Relaxed point defects in TaV3C (Pnma)

Each is one defect in a periodic cell, named by the atoms that it adds and removes. Nearby atoms may have rearranged, and its site needn't be the most stable one. Unless it was free, the lattice is the bulk crystal's, which may come from another functional.

One interstitial C atom (C17Ta16V48), relaxed in PBEsol with the lattice free:
81
Lattice="7.6931 6.0838 -0.0343 -7.6931 6.0838 0.0343 -0.0458 -6.0838 10.2298" pbc="T T T"
Ta 1.302 3.808 0.188
Ta -6.384 6.84 0.215
Ta 1.309 6.859 0.18
Ta 1.314 9.892 0.17
V -3.498 3.808 0.81
V 4.191 3.808 0.801
V -3.498 6.845 0.822
V 4.196 6.854 0.788
C 2.731 2.284 1.311
C -4.959 5.325 1.336
C 2.731 5.332 1.311
C 2.734 8.374 1.302
V -1.182 0.748 2.196
V -1.163 3.808 2.169
V -1.182 6.868 2.196
V -1.192 9.892 2.214
V 0.756 -0.765 2.364
V 0.763 2.274 2.357
V 0.763 5.342 2.357
V 0.756 8.38 2.364
V -3.086 2.281 2.695
V 4.599 2.286 2.685
V -3.086 5.335 2.695
V 4.599 5.329 2.685
V 2.659 0.759 2.86
V -5.036 3.808 2.881
V 2.657 3.808 2.862
V 2.659 6.857 2.86
C -1.068 2.265 3.712
C -1.068 5.351 3.712
C -1.113 -0.76 3.765
C -1.113 8.376 3.765
V 0.38 3.808 4.249
V 0.353 0.754 4.273
V -7.336 3.808 4.321
V 0.353 6.862 4.273
Ta -2.399 3.808 4.753
Ta -2.529 0.757 4.882
Ta 5.14 3.808 4.871
Ta -2.529 6.859 4.882
Ta 2.528 2.275 5.287
Ta 2.528 5.341 5.287
Ta 2.519 -0.78 5.354
Ta -5.174 2.312 5.388
V -0.394 -0.753 5.91
V -0.37 2.292 5.899
V 7.299 2.285 5.876
V -0.37 5.324 5.899
C -3.803 3.808 6.218
C 1.07 0.768 6.417
C 1.09 3.808 6.409
C 1.07 6.848 6.417
C 0.992 -2.276 6.486
V -2.703 -0.746 7.328
V 4.99 2.278 7.294
V -2.757 2.367 7.305
V -2.757 5.248 7.305
V -4.66 0.76 7.528
V 3.033 0.772 7.494
V 3.055 3.808 7.468
V -0.834 -2.276 7.827
V 2.805 -2.276 7.756
V -0.816 0.792 7.808
V -0.788 3.808 7.824
V -0.816 6.824 7.808
V 1.068 -3.853 8.009
V 1.068 -0.699 8.009
V 1.145 2.29 7.97
V 1.145 5.325 7.97
C 4.913 0.751 8.837
C -2.785 -2.276 8.881
C -2.78 0.78 8.871
C -2.765 3.808 8.948
V -4.237 -0.751 9.405
V 3.464 -0.724 9.414
V -4.229 2.256 9.448
V 3.456 2.283 9.371
Ta -1.362 -3.802 10.005
Ta 6.339 -0.759 9.979
Ta -1.362 -0.75 10.005
Ta -1.354 2.291 10.013
